Relaxed point defects in InGa3Sb4 (P-43m)

Each is one defect in a periodic cell, named by the atoms that it adds and removes. Nearby atoms may have rearranged, and its site needn't be the most stable one. Unless it was free, the lattice is the bulk crystal's, which may come from another functional.

Si in place of one Ga atom (Ga17In6Sb24Si, charge -1), loosely relaxed in r2SCAN+rVV10:
48
Lattice="-6.2118 -6.2118 6.2118 -6.2118 6.2118 6.2118 -6.2118 0 -12.4236" pbc="T T T"
Sb -10.77 -1.645 -7.814
Sb -7.795 1.578 -7.847
Ga -9.376 -3.242 -6.151
In -12.372 -0.039 -6.216
In -6.161 -0.023 -6.239
Ga -9.339 2.982 -6.177
Sb -7.824 -1.61 -4.671
Sb -10.879 1.582 -4.538
Sb -10.969 -4.431 -4.4
Ga -6.219 -3.061 -3.109
Ga -9.324 -0.038 -3.122
Ga -3.061 -0.003 -3.124
Ga -12.477 3.117 -3.058
Si -13.412 -2.115 -2.164
Sb -10.81 -1.675 -1.638
Sb -16.963 -1.614 -1.593
Sb -4.574 -1.588 -1.615
Sb -14.037 1.567 -1.583
Sb -7.812 1.576 -1.62
Sb -10.77 4.608 -1.648
Ga -9.301 -3.183 -0.026
In -12.347 -0.015 0.001
In -6.196 -0.007 -0.009
Ga -9.298 3.102 -0.017
In -18.46 0.059 0.064
Sb -10.812 -4.626 1.612
Sb -14.033 -1.627 1.562
Sb -7.838 -1.608 1.559
Sb -10.812 1.648 1.619
Sb -4.616 1.593 1.616
Sb -7.775 4.608 1.576
Ga -15.569 0.035 2.966
Ga -12.439 -3.1 3.084
Ga -6.227 -3.075 3.094
Ga -9.313 0.008 3.081
Ga -3.087 -0.038 3.065
Ga -6.192 3.129 3.133
Sb -7.745 -4.657 4.613
Sb -10.799 -1.622 4.587
Sb -14.009 1.561 4.551
Sb -7.788 1.571 4.607
Ga -9.322 -3.184 6.169
In -12.383 0.015 6.185
Ga -9.289 3.106 6.191
Sb -7.83 -1.635 7.753
Sb -10.836 1.657 7.793
Sb -7.762 4.622 7.758
Ga -9.315 0.009 9.242

Si in place of one Ga atom (Ga35In12Sb48Si, charge +1), relaxed in r2SCAN+rVV10:
96
Lattice="6.2118 12.4236 6.2118 6.2118 6.2118 -12.4236 -6.2118 12.4236 -6.2118" pbc="T T T"
Sb 1.579 20.261 -17.016
Ga 3.107 18.63 -15.496
Sb 4.604 14.029 -14.029
Sb 1.603 17.023 -14.023
Sb 4.591 26.444 -14.031
In -0.004 12.434 -12.42
Ga -3.104 15.53 -12.423
Ga 3.111 15.522 -12.413
In 0.033 18.637 -12.416
Ga 3.109 21.71 -12.417
Sb 4.633 10.818 -10.812
Sb 1.611 14.023 -10.812
Sb -1.602 17.046 -10.835
Sb 4.607 17.04 -10.824
Sb 1.608 20.244 -10.801
Sb 4.602 23.254 -10.832
Si 6.213 9.32 -9.318
Ga 3.11 12.422 -9.283
Ga 0 15.532 -9.311
Ga 6.216 15.542 -9.317
Ga 3.114 18.626 -9.307
Ga 0.005 21.745 -9.305
Ga 6.215 21.739 -9.317
Ga 3.107 24.838 -9.314
Ga 6.215 27.943 -9.314
Sb 4.633 7.84 -7.833
Sb 1.586 10.831 -7.814
Sb 7.788 10.811 -7.826
Sb -1.627 14.039 -7.81
Sb 4.605 14.054 -7.82
Sb 1.6 17.039 -7.813
Sb 7.817 17.042 -7.815
Sb 4.602 20.255 -7.819
Sb 1.603 23.252 -7.809
Sb 7.817 23.257 -7.805
Sb 4.601 26.459 -7.821
In 0 6.222 -6.22
Ga -3.109 9.318 -6.205
Ga 3.109 9.355 -6.21
In -0.006 12.442 -6.205
In 6.183 12.439 -6.207
Ga 3.103 15.537 -6.203
Ga 9.311 15.522 -6.216
Ga -3.11 15.568 -6.211
In 6.207 18.642 -6.218
In 12.389 18.641 -6.217
In 0.007 18.655 -6.214
Ga 3.105 21.743 -6.204
Ga 9.316 21.714 -6.212
Sb 1.615 7.826 -4.627
Sb -1.615 10.838 -4.612
Sb 4.612 10.829 -4.597
Sb 1.609 14.036 -4.605
Sb 7.821 14.024 -4.613
Sb -1.59 17.04 -4.614
Sb 4.611 17.042 -4.611
Sb 10.823 17.018 -4.614
Sb 7.809 20.247 -4.606
Sb 1.605 20.253 -4.597
Sb 4.606 23.256 -4.608
Ga -3.102 6.204 -3.104
Ga 3.114 6.216 -3.11
Ga 0.004 9.322 -3.108
Ga 3.111 12.429 -3.097
Ga 0.012 15.534 -3.102
Ga 6.222 15.535 -3.112
Ga 3.11 18.633 -3.104
Ga 9.326 18.63 -3.136
Ga -0.008 21.743 -3.098
Ga 6.205 21.744 -3.106
Ga 3.1 24.842 -3.102
Sb 1.597 4.622 -1.621
Sb 4.602 7.828 -1.608
Sb 1.604 10.829 -1.608
Sb -1.596 14.038 -1.61
Sb 4.612 14.047 -1.609
Sb 1.607 17.042 -1.602
Sb 7.829 17.05 -1.605
Sb 4.6 20.254 -1.607
Sb 1.597 23.257 -1.589
In 0.029 6.23 -0.005
Ga 3.11 9.326 -0.001
In 0.006 12.426 0.004
In 6.21 12.434 0.001
Ga 3.112 15.534 0.001
In 0.004 18.643 0
Sb 1.607 7.837 1.606
Sb 4.609 10.829 1.601
Sb 1.608 14.041 1.6
Sb 7.819 14.036 1.603
Sb 4.613 17.044 1.596
Sb 1.608 20.244 1.609
Ga 3.106 6.206 3.077
Ga 3.102 12.418 3.099
Ga 6.214 15.532 3.095
Sb 4.601 14.04 4.586

Si in place of one Ga atom (Ga17In6Sb24Si, charge +1), relaxed in HSE06:
48
Lattice="-6.2118 -6.2118 6.2118 -6.2118 6.2118 6.2118 -6.2118 0 -12.4236" pbc="T T T"
Sb -7.792 1.647 -7.826
Ga -9.332 -3.053 -6.208
In -12.408 0.002 -6.205
In -6.187 0.02 -6.209
Ga -9.321 3.159 -6.196
Sb -10.86 -4.568 -4.58
Sb -14.007 -1.612 -4.572
Sb -7.813 -1.578 -4.615
Sb -10.823 1.619 -4.613
Si -12.435 -3.092 -3.098
Ga -6.21 -3.1 -3.114
Ga -15.539 0.012 -3.064
Ga -9.329 0.009 -3.127
Ga -3.117 0.008 -3.096
Ga -12.431 3.12 -3.098
Ga -6.231 3.111 -3.077
Sb -7.809 -4.595 -1.593
Sb -17.051 -1.58 -1.579
Sb -10.861 -1.615 -1.62
Sb -4.613 -1.599 -1.599
Sb -14.041 1.622 -1.581
Sb -7.837 1.593 -1.588
Sb -10.825 4.609 -1.589
Ga -9.328 -3.125 0.006
In -12.456 0.005 0.011
In -6.219 -0.004 0.004
In -0.041 0.018 0.015
Ga -9.321 3.107 0.016
Sb -10.834 -4.592 1.624
Sb -14.044 -1.575 1.635
Sb -7.833 -1.595 1.599
Sb -1.616 -1.603 1.61
Sb -10.823 1.593 1.601
Sb -4.633 1.618 1.612
Sb -7.827 4.613 1.621
Ga -6.216 -3.101 3.095
Ga -9.329 -0.004 3.118
Ga -3.107 0.026 3.078
Ga -6.233 3.11 3.134
Ga -15.548 0.026 3.153
Sb -7.82 -4.593 4.608
Sb -10.824 -1.598 4.634
Sb -4.609 -1.577 4.593
Sb -7.831 1.592 4.632
Ga -9.325 -3.124 6.224
In -12.435 -0.003 6.231
Ga -9.332 3.108 6.217
Sb -10.817 1.596 7.821

Si in place of one Ga atom (Ga17In6Sb24Si, atomic moments summing to 0.5 μB), relaxed in HSE06:
48
Lattice="-6.2118 -6.2118 6.2118 -6.2118 6.2118 6.2118 -6.2118 0 -12.4236" pbc="T T T"
Sb -10.824 -1.601 -7.808
Sb -7.796 1.623 -7.842
Ga -9.325 -3.087 -6.192
In -12.43 -0.03 -6.184
In -6.182 0.028 -6.225
Ga -9.315 3.145 -6.229
Sb -10.811 -4.635 -4.575
Sb -14.067 -1.593 -4.563
Sb -7.809 -1.568 -4.622
Sb -10.824 1.618 -4.627
Si -12.418 -3.103 -3.126
Ga -6.218 -3.09 -3.117
Ga -9.328 0.013 -3.126
Ga -3.102 -0.011 -3.094
Ga -12.427 3.12 -3.105
Ga -6.211 3.086 -3.092
Sb -7.812 -4.593 -1.596
Sb -10.826 -1.616 -1.612
Sb -4.61 -1.611 -1.594
Sb -14.034 1.617 -1.586
Sb -7.826 1.586 -1.596
Sb -10.813 4.607 -1.601
Ga -9.316 -3.106 0.009
In -12.445 -0.02 -0.005
In -6.211 -0.002 0.004
Ga -9.323 3.097 0.004
Sb -10.807 -4.61 1.616
Sb -14.015 -1.623 1.614
Sb -7.835 -1.571 1.61
Sb -1.614 -1.601 1.605
Sb -10.84 1.602 1.592
Sb -4.619 1.612 1.611
Sb -7.819 4.591 1.614
Ga -6.231 -3.081 3.099
Ga -15.501 -0.014 3.127
Ga -9.339 0.024 3.113
Ga -3.113 0.005 3.093
Ga -6.221 3.097 3.134
Sb -7.827 -4.582 4.614
Sb -10.833 -1.589 4.616
Sb -7.822 1.584 4.64
In -6.245 -6.183 6.224
Ga -9.336 -3.094 6.22
In -12.44 -0.003 6.224
Ga -9.327 3.096 6.22
Sb -10.847 1.617 7.819
Ga -9.357 0.041 9.343
Sb -10.846 -1.574 10.837

Si in place of one Ga atom (Ga17In6Sb24Si, charge -1), relaxed in HSE06:
48
Lattice="-6.2118 -6.2118 6.2118 -6.2118 6.2118 6.2118 -6.2118 0 -12.4236" pbc="T T T"
Sb -10.767 -1.647 -7.807
Sb -7.801 1.583 -7.845
In -12.378 -0.04 -6.213
In -6.166 -0.018 -6.24
Ga -9.335 2.994 -6.183
Ga -9.372 -3.248 -6.15
Sb -7.828 -1.612 -4.667
Sb -13.974 4.627 -4.657
Sb -10.867 1.58 -4.55
Sb -10.962 -4.434 -4.402
Ga -6.223 -3.066 -3.111
Ga -9.322 -0.038 -3.12
Ga -3.065 -0.003 -3.121
Ga -12.463 3.112 -3.068
Si -13.392 -2.137 -2.174
Sb -7.805 -4.646 -1.659
Sb -10.772 4.614 -1.652
Sb -10.82 -1.668 -1.645
Sb -16.971 -1.619 -1.601
Sb -4.576 -1.597 -1.618
Sb -14.028 1.573 -1.592
Sb -7.814 1.583 -1.619
Ga -9.308 -3.168 -0.034
In -12.358 -0.014 -0.001
In -6.2 -0.011 -0.011
Ga -9.306 3.105 -0.016
In -18.463 0.062 0.062
Sb -10.804 -4.623 1.606
Sb -14.025 -1.633 1.564
Sb -7.838 -1.615 1.566
Sb -10.814 1.644 1.622
Sb -4.611 1.591 1.606
Sb -7.781 4.603 1.581
Ga -15.565 0.035 2.961
Ga -12.433 -3.106 3.083
Ga -6.222 -3.075 3.101
Ga -9.313 0.007 3.084
Ga -3.09 -0.034 3.071
Ga -6.191 3.12 3.126
Sb -7.752 -4.651 4.613
Sb -10.799 -1.626 4.587
Sb -7.794 1.578 4.607
Ga -9.314 -3.171 6.177
In -12.39 0.013 6.185
Ga -9.292 3.109 6.2
Sb -7.826 -1.633 7.77
Sb -10.836 1.651 7.8
Ga -9.313 0.008 9.253

W in place of one In atom (Ga18In5Sb24W, charge +3), relaxed in r2SCAN+rVV10:
48
Lattice="-6.2118 -6.2118 6.2118 -6.2118 6.2118 6.2118 -6.2118 0 -12.4236" pbc="T T T"
Ga -9.328 0.081 -9.303
Sb -10.79 -1.599 -7.841
Sb -7.818 1.634 -7.786
Ga -9.289 -3.088 -6.258
W -12.415 -6.173 -6.218
In -6.227 -0.013 -6.192
Ga -9.303 3.11 -6.142
Sb -10.891 -4.669 -4.676
Sb -13.903 4.723 -4.718
Sb -7.816 -1.631 -4.594
Sb -10.805 1.578 -4.61
Ga -12.472 -3.091 -3.096
Ga -9.297 -0.022 -3.098
Ga -3.144 -0.041 -3.118
Ga -12.328 3.089 -3.09
Ga -6.229 3.086 -3.107
Sb -7.812 -4.609 -1.623
Sb -10.785 -1.645 -1.621
Sb -4.639 -1.589 -1.593
Sb -14.001 1.632 -1.621
Sb -7.82 1.596 -1.6
Sb -10.808 4.637 -1.593
Ga -9.322 -3.16 0.002
In -12.375 -0.006 -0.046
In -6.256 -0.02 0.033
Ga -9.311 3.096 0.001
Sb -10.828 -4.613 1.62
Sb -13.984 -1.578 1.586
Sb -7.853 -1.645 1.621
Sb -10.808 1.597 1.594
Sb -4.641 1.627 1.613
Sb -7.823 4.65 1.582
Ga -6.168 -3.096 3.096
Ga -15.492 -0.041 3.111
Ga -9.343 -0.023 3.098
Ga -12.414 3.08 3.096
Ga -6.304 3.097 3.073
Sb -10.819 -1.635 4.594
Sb -7.823 1.581 4.599
Sb -7.753 -4.678 4.693
Sb -4.726 4.715 4.702
Ga -9.323 3.101 6.138
In -12.4 -0.004 6.18
In -6.201 0.002 6.196
Ga -9.348 -3.086 6.26
Sb -7.832 -1.584 7.827
Sb -10.816 1.634 7.789
Ga -9.294 0.083 9.285

W in place of one In atom (Ga18In5Sb24W, charge +1, atomic moments summing to 1.7 μB), loosely relaxed in r2SCAN+rVV10:
48
Lattice="-6.2118 -6.2118 6.2118 -6.2118 6.2118 6.2118 -6.2118 0 -12.4236" pbc="T T T"
Ga -9.313 0.04 -9.314
Sb -7.823 1.63 -7.799
Ga -9.313 -3.098 -6.248
In -6.221 -0.004 -6.206
Ga -9.328 3.128 -6.183
Sb -10.876 -4.658 -4.669
Sb -14.035 -1.587 -4.597
Sb -7.824 -1.623 -4.611
Sb -10.803 1.591 -4.608
Ga -12.448 -3.104 -3.109
Ga -9.301 -0.012 -3.1
Ga -3.112 -0.024 -3.104
Ga -12.375 3.12 -3.123
Ga -6.212 3.09 -3.102
Sb -7.82 -4.616 -1.623
Sb -10.805 -1.628 -1.617
Sb -4.629 -1.601 -1.606
Sb -14.015 1.632 -1.631
Sb -7.806 1.59 -1.593
Sb -10.811 4.621 -1.597
Ga -9.315 -3.133 -0.004
In -12.417 -0.002 -0.039
In -6.211 -0.005 0.033
Ga -9.316 3.098 -0.004
Sb -1.546 -1.534 1.544
Sb -10.813 -4.616 1.612
Sb -14 -1.598 1.599
Sb -7.825 -1.629 1.613
Sb -10.821 1.59 1.589
Sb -4.618 1.634 1.625
Sb -7.823 4.624 1.588
Ga -6.184 -3.106 3.103
Ga -15.523 -0.025 3.094
Ga -9.332 -0.015 3.095
Ga -12.421 3.089 3.093
Ga -6.26 3.124 3.113
Sb -10.809 -1.626 4.604
Sb -4.597 -1.592 4.591
Sb -7.825 1.59 4.599
Sb -7.759 -4.66 4.665
W -6.215 -6.196 6.215
Ga -9.317 -3.099 6.241
In -12.41 -0.004 6.195
In -6.208 0.009 6.207
Ga -9.304 3.123 6.175
Sb -10.811 1.627 7.794
Ga -9.32 0.041 9.308
Sb -10.885 -1.527 10.881

W in place of one In atom (Ga18In5Sb24W, charge -1), loosely relaxed in r2SCAN+rVV10:
48
Lattice="-6.2118 -6.2118 6.2118 -6.2118 6.2118 6.2118 -6.2118 0 -12.4236" pbc="T T T"
Ga -9.297 0.017 -9.334
Sb -7.819 1.631 -7.813
Ga -9.344 -3.116 -6.227
In -6.217 -0.001 -6.226
Ga -9.338 3.135 -6.222
Sb -10.912 -4.696 -4.715
Sb -14.036 -1.588 -4.595
Sb -7.827 -1.613 -4.626
Sb -10.807 1.6 -4.612
Ga -12.418 -3.124 -3.14
Ga -6.224 -3.112 -3.113
Ga -9.309 -0.008 -3.104
Ga -3.081 0.013 -3.079
Ga -12.418 3.129 -3.142
Ga -6.198 3.097 -3.103
Sb -7.829 -4.624 -1.618
Sb -10.821 -1.617 -1.615
Sb -4.613 -1.61 -1.618
Sb -14.02 1.63 -1.624
Sb -7.802 1.592 -1.592
Sb -10.808 4.613 -1.613
Sb -17.11 -1.502 -1.521
Ga -9.317 -3.117 -0.005
In -12.441 -0.007 -0.022
In -6.19 -0.009 0.021
Ga -9.316 3.108 -0.002
Sb -1.526 -1.508 1.517
Sb -10.807 -4.624 1.605
Sb -14.017 -1.612 1.615
Sb -7.81 -1.622 1.61
Sb -10.828 1.595 1.591
Sb -4.611 1.631 1.621
Sb -7.826 4.614 1.607
Ga -6.209 -3.124 3.134
Ga -15.552 0.008 3.07
Ga -9.324 -0.009 3.098
Ga -6.214 3.133 3.136
Sb -10.806 -1.611 4.616
Sb -4.598 -1.584 4.592
Sb -7.822 1.598 4.605
Sb -7.721 -4.694 4.708
Ga -9.289 -3.117 6.214
In -12.42 -0.001 6.215
In -6.212 0.001 6.211
Ga -9.294 3.129 6.214
W -6.21 6.209 6.207
Sb -10.815 1.628 7.804
Ga -9.335 0.017 9.325

W in place of one In atom (Ga18In5Sb24W, charge -3, atomic moments summing to 1.2 μB), loosely relaxed in r2SCAN+rVV10:
48
Lattice="-6.2118 -6.2118 6.2118 -6.2118 6.2118 6.2118 -6.2118 0 -12.4236" pbc="T T T"
Sb -7.75 -1.489 -10.879
Ga -9.313 -0.02 -9.313
Sb -10.825 -1.626 -7.807
Sb -7.821 1.615 -7.831
Ga -9.346 3.155 -6.268
Ga -9.363 -3.154 -6.179
In -6.199 0.014 -6.241
Sb -10.91 -4.794 -4.733
Sb -14.008 -1.637 -4.621
Sb -7.828 -1.577 -4.63
Sb -10.817 1.63 -4.626
Ga -12.373 -3.177 -3.177
Ga -6.231 -3.08 -3.108
Ga -9.318 0.031 -3.115
Ga -3.089 0.019 -3.113
Ga -12.465 3.117 -3.127
Sb -7.821 -4.575 -1.582
Sb -10.831 -1.591 -1.63
Sb -4.596 -1.611 -1.626
Sb -14.048 1.598 -1.608
Sb -7.794 1.607 -1.601
Sb -10.809 4.6 -1.624
Ga -9.316 -3.044 -0.001
In -12.455 -0.013 -0.004
In -6.18 -0.006 0.001
Ga -9.321 3.11 -0.005
Sb -10.809 -4.584 1.579
Sb -14.036 -1.619 1.623
Sb -7.805 -1.58 1.623
Sb -10.844 1.609 1.599
Sb -4.59 1.607 1.61
Sb -7.821 4.592 1.608
Ga -6.236 -3.159 3.147
Ga -12.401 -3.087 3.102
Ga -15.533 0.028 3.096
Ga -9.319 0.035 3.112
Ga -6.16 3.14 3.137
Sb -10.802 -1.582 4.625
Sb -7.81 1.629 4.62
Sb -7.716 -4.769 4.687
Ga -9.261 -3.155 6.168
In -12.433 0.015 6.231
In -6.211 -0.012 6.212
Ga -9.297 3.144 6.249
W -6.244 6.185 6.216
Sb -10.799 1.608 7.825
Ga -9.315 -0.037 9.315
Sb -10.91 -1.442 10.909

W in place of one In atom (Ga18In5Sb24W, charge -2, atomic moments summing to 0.6 μB), relaxed in r2SCAN+rVV10:
48
Lattice="-6.2118 -6.2118 6.2118 -6.2118 6.2118 6.2118 -6.2118 0 -12.4236" pbc="T T T"
Sb -7.804 1.634 -7.828
Ga -9.36 -3.13 -6.195
In -6.206 0.012 -6.224
Ga -9.325 3.136 -6.24
W -12.438 6.085 -6.195
Sb -10.944 -4.764 -4.779
Sb -7.833 -1.585 -4.625
Sb -10.813 1.615 -4.619
Ga -12.378 -3.151 -3.181
Ga -6.234 -3.089 -3.11
Ga -9.314 0.016 -3.099
Ga -3.059 0.025 -3.062
Ga -12.433 3.137 -3.136
Sb -7.84 -4.613 -1.62
Sb -10.83 -1.602 -1.619
Sb -4.611 -1.608 -1.615
Sb -14.036 1.637 -1.626
Sb -7.794 1.603 -1.596
Sb -10.805 4.616 -1.615
Sb -17.062 -1.479 -1.548
Ga -9.318 -3.083 -0.007
In -12.453 0.005 -0.024
In -6.183 0.001 0.022
Ga -9.316 3.112 -0.003
Sb -10.789 -4.615 1.61
Sb -14.016 -1.612 1.614
Sb -7.808 -1.603 1.612
Sb -1.602 -1.512 1.572
Sb -10.84 1.607 1.594
Sb -4.602 1.644 1.616
Sb -7.828 4.615 1.607
Ga -12.399 -3.098 3.104
Ga -15.566 0.021 3.052
Ga -9.325 0.014 3.094
Ga -3.125 0.026 3.125
Ga -6.194 3.15 3.138
Ga -6.243 -3.146 3.159
Sb -10.797 -1.595 4.62
Sb -4.614 -1.605 4.611
Sb -7.815 1.612 4.608
Sb -7.666 -4.766 4.756
Ga -9.257 -3.14 6.178
In -12.428 0.008 6.214
In -6.212 -0.006 6.21
Ga -9.313 3.119 6.225
Sb -7.803 -1.613 7.805
Sb -10.826 1.623 7.821
Ga -9.302 0.006 9.295

W in place of one In atom (Ga18In5Sb24W, atomic moments summing to 2.4 μB), loosely relaxed in r2SCAN+rVV10:
48
Lattice="-6.2118 -6.2118 6.2118 -6.2118 6.2118 6.2118 -6.2118 0 -12.4236" pbc="T T T"
Sb -7.816 1.622 -7.814
Ga -9.326 -3.123 -6.225
In -6.209 0.009 -6.21
Ga -9.312 3.135 -6.213
W -12.427 6.079 -6.206
Sb -10.897 -4.711 -4.731
Sb -13.999 -1.613 -4.632
Sb -7.831 -1.604 -4.624
Sb -10.81 1.62 -4.619
Ga -12.413 -3.148 -3.152
Ga -6.221 -3.099 -3.117
Ga -9.312 0.007 -3.107
Ga -3.093 -0.007 -3.077
Ga -12.41 3.151 -3.141
Sb -7.83 -4.609 -1.628
Sb -10.816 -1.624 -1.631
Sb -4.629 -1.599 -1.601
Sb -16.997 -1.493 -1.603
Sb -14.015 1.637 -1.641
Sb -7.802 1.6 -1.598
Sb -10.811 4.623 -1.609
Ga -9.315 -3.104 -0.004
In -12.424 0.005 -0.044
In -6.207 0.006 0.037
Ga -9.318 3.105 -0.005
Sb -10.798 -4.609 1.619
Sb -14 -1.598 1.596
Sb -7.815 -1.623 1.624
Sb -1.65 -1.503 1.606
Sb -10.829 1.6 1.592
Sb -4.62 1.641 1.636
Sb -7.826 4.624 1.599
Ga -12.411 -3.103 3.108
Ga -6.218 -3.147 3.14
Ga -15.538 -0.008 3.07
Ga -9.322 0.006 3.1
Ga -6.228 3.157 3.134
Ga -3.164 0.027 3.165
Sb -10.798 -1.61 4.615
Sb -4.631 -1.617 4.627
Sb -7.822 1.62 4.611
Sb -7.728 -4.714 4.721
Ga -9.3 -3.125 6.219
In -12.422 0.003 6.198
In -6.21 0.016 6.207
Ga -9.325 3.127 6.208
Sb -10.82 1.615 7.811
Ga -9.26 0.023 9.256

W in place of one In atom (Ga18In5Sb24W, charge +2, atomic moments summing to 1 μB), loosely relaxed in r2SCAN+rVV10:
48
Lattice="-6.2118 -6.2118 6.2118 -6.2118 6.2118 6.2118 -6.2118 0 -12.4236" pbc="T T T"
Sb -7.817 1.63 -7.799
Ga -9.298 -3.099 -6.257
In -6.224 -0.005 -6.2
Ga -9.309 3.116 -6.161
Sb -10.89 -4.657 -4.669
Sb -13.921 4.671 -4.698
Sb -14.036 -1.592 -4.595
Sb -7.823 -1.627 -4.608
Sb -10.801 1.586 -4.607
Ga -12.452 -3.096 -3.099
Ga -9.294 -0.018 -3.096
Ga -3.131 -0.04 -3.117
Ga -12.357 3.111 -3.115
Ga -6.217 3.089 -3.103
Sb -7.817 -4.61 -1.622
Sb -10.799 -1.629 -1.618
Sb -4.641 -1.596 -1.598
Sb -14.003 1.626 -1.626
Sb -7.811 1.599 -1.6
Sb -10.812 4.626 -1.591
Ga -9.317 -3.135 -0.003
In -12.396 0.001 -0.037
In -6.231 -0.002 0.029
Ga -9.317 3.1 -0.004
Sb -10.817 -4.608 1.615
Sb -13.987 -1.59 1.592
Sb -7.83 -1.629 1.613
Sb -10.82 1.6 1.596
Sb -4.634 1.631 1.623
Sb -7.823 4.632 1.582
Ga -6.184 -3.101 3.093
Ga -15.505 -0.04 3.11
Ga -9.341 -0.019 3.089
Ga -3.112 0.057 3.111
Ga -12.42 3.09 3.096
Ga -6.279 3.119 3.104
Sb -10.809 -1.629 4.6
Sb -4.59 -1.605 4.584
Sb -7.828 1.587 4.597
Sb -7.746 -4.657 4.67
Sb -4.721 4.678 4.699
W -6.215 -6.174 6.214
In -12.406 -0.005 6.189
In -6.202 0.011 6.199
Ga -9.32 3.107 6.155
Ga -9.335 -3.098 6.253
Sb -10.818 1.624 7.797
Ga -9.302 0.058 9.301

W in place of one In atom (Ga18In5Sb24W, charge +1, atomic moments summing to 1.8 μB), relaxed in HSE06:
48
Lattice="-6.2118 -6.2118 6.2118 -6.2118 6.2118 6.2118 -6.2118 0 -12.4236" pbc="T T T"
Ga -9.307 0.038 -9.318
Sb -7.823 1.628 -7.8
Ga -9.318 -3.103 -6.249
In -6.22 -0.004 -6.206
Ga -9.33 3.129 -6.184
Sb -10.888 -4.671 -4.681
Sb -7.826 -1.624 -4.615
Sb -10.809 1.597 -4.609
Ga -12.451 -3.109 -3.116
Ga -9.308 -0.012 -3.106
Ga -3.105 -0.021 -3.099
Ga -12.382 3.126 -3.127
Ga -6.21 3.092 -3.102
Sb -7.824 -4.617 -1.622
Sb -10.811 -1.629 -1.622
Sb -4.626 -1.601 -1.608
Sb -14.016 1.629 -1.631
Sb -7.811 1.591 -1.6
Sb -10.812 4.618 -1.6
Sb -17.104 -1.517 -1.529
Ga -9.317 -3.128 -0.004
In -12.417 -0.002 -0.035
In -6.213 -0.003 0.027
Ga -9.315 3.099 -0.004
Sb -1.537 -1.523 1.529
Sb -10.811 -4.617 1.614
Sb -14.005 -1.6 1.6
Sb -7.82 -1.629 1.614
Sb -10.818 1.592 1.593
Sb -4.617 1.629 1.626
Sb -7.82 4.621 1.593
Ga -6.183 -3.111 3.107
Ga -15.528 -0.023 3.092
Ga -9.324 -0.012 3.099
Ga -12.424 3.091 3.094
Ga -6.253 3.128 3.118
Sb -10.803 -1.626 4.607
Sb -4.595 -1.59 4.591
Sb -7.821 1.596 4.603
Sb -7.744 -4.671 4.678
W -6.214 -6.198 6.216
Ga -9.312 -3.105 6.243
In -12.412 -0.005 6.195
In -6.208 0.008 6.208
Ga -9.304 3.125 6.177
Sb -7.825 -1.585 7.826
Sb -10.812 1.624 7.795
Ga -9.325 0.039 9.312

W in place of one In atom (Ga18In5Sb24W, atomic moments summing to 2.5 μB), relaxed in HSE06:
48
Lattice="-6.2118 -6.2118 6.2118 -6.2118 6.2118 6.2118 -6.2118 0 -12.4236" pbc="T T T"
Sb -7.815 1.621 -7.814
Ga -9.333 -3.13 -6.226
In -6.209 0.004 -6.211
Ga -9.314 3.139 -6.217
W -12.425 6.081 -6.207
Sb -10.902 -4.719 -4.733
Sb -14.004 -1.611 -4.629
Sb -7.833 -1.611 -4.626
Sb -10.817 1.63 -4.621
Ga -12.414 -3.153 -3.157
Ga -6.221 -3.102 -3.116
Ga -9.318 0.008 -3.116
Ga -3.089 -0.002 -3.078
Ga -12.418 3.158 -3.14
Sb -7.831 -4.61 -1.626
Sb -10.818 -1.626 -1.636
Sb -4.625 -1.597 -1.605
Sb -17.001 -1.484 -1.598
Sb -14.015 1.633 -1.638
Sb -7.807 1.599 -1.602
Sb -10.81 4.621 -1.61
Ga -9.315 -3.104 -0.003
In -12.421 0.002 -0.04
In -6.209 0.003 0.032
Ga -9.317 3.106 -0.004
Sb -10.8 -4.611 1.617
Sb -14.004 -1.598 1.598
Sb -7.812 -1.625 1.629
Sb -1.642 -1.49 1.601
Sb -10.824 1.599 1.595
Sb -4.619 1.636 1.633
Sb -7.823 4.623 1.6
Ga -6.217 -3.154 3.146
Ga -12.412 -3.104 3.107
Ga -15.542 -0.004 3.07
Ga -9.316 0.008 3.109
Ga -6.219 3.161 3.133
Ga -3.159 0.028 3.16
Sb -10.797 -1.615 4.617
Sb -4.629 -1.613 4.624
Sb -7.815 1.63 4.614
Sb -7.725 -4.721 4.726
Ga -9.295 -3.131 6.219
In -12.422 0.001 6.199
In -6.211 0.015 6.208
Ga -9.321 3.135 6.212
Sb -10.818 1.614 7.808
Ga -9.266 0.025 9.261

W in place of one In atom (Ga18In5Sb24W, charge -1), relaxed in HSE06:
48
Lattice="-6.2118 -6.2118 6.2118 -6.2118 6.2118 6.2118 -6.2118 0 -12.4236" pbc="T T T"
Ga -9.292 0.01 -9.338
Sb -7.819 1.629 -7.814
Ga -9.347 -3.122 -6.222
In -6.214 -0.002 -6.228
Ga -9.346 3.136 -6.23
Sb -10.919 -4.704 -4.724
Sb -14.034 -1.588 -4.599
Sb -7.826 -1.612 -4.628
Sb -10.813 1.604 -4.613
Ga -12.417 -3.13 -3.148
Ga -6.222 -3.109 -3.111
Ga -9.316 -0.005 -3.109
Ga -3.075 0.019 -3.075
Ga -12.427 3.132 -3.143
Sb -7.827 -4.623 -1.614
Sb -10.827 -1.617 -1.617
Sb -4.605 -1.611 -1.618
Sb -14.023 1.626 -1.625
Sb -7.806 1.595 -1.598
Sb -10.807 4.612 -1.618
Sb -17.121 -1.491 -1.511
Ga -9.319 -3.113 -0.005
In -12.44 -0.005 -0.019
In -6.191 -0.008 0.015
W -0.006 -0.004 0.005
Ga -9.316 3.112 -0.002
Sb -1.52 -1.504 1.512
Sb -10.808 -4.625 1.606
Sb -14.025 -1.613 1.612
Sb -7.807 -1.62 1.61
Sb -10.824 1.597 1.596
Sb -4.609 1.627 1.618
Sb -7.823 4.612 1.612
Ga -12.412 -3.11 3.106
Ga -6.213 -3.129 3.138
Ga -15.556 0.017 3.067
Ga -9.318 -0.006 3.103
Ga -6.203 3.137 3.139
Sb -10.804 -1.612 4.62
Sb -4.595 -1.587 4.591
Sb -7.818 1.604 4.606
Sb -7.711 -4.704 4.714
Ga -9.282 -3.125 6.211
In -12.419 -0.001 6.218
In -6.21 -0.001 6.209
Ga -9.29 3.131 6.221
Sb -10.813 1.627 7.807
Ga -9.34 0.009 9.329
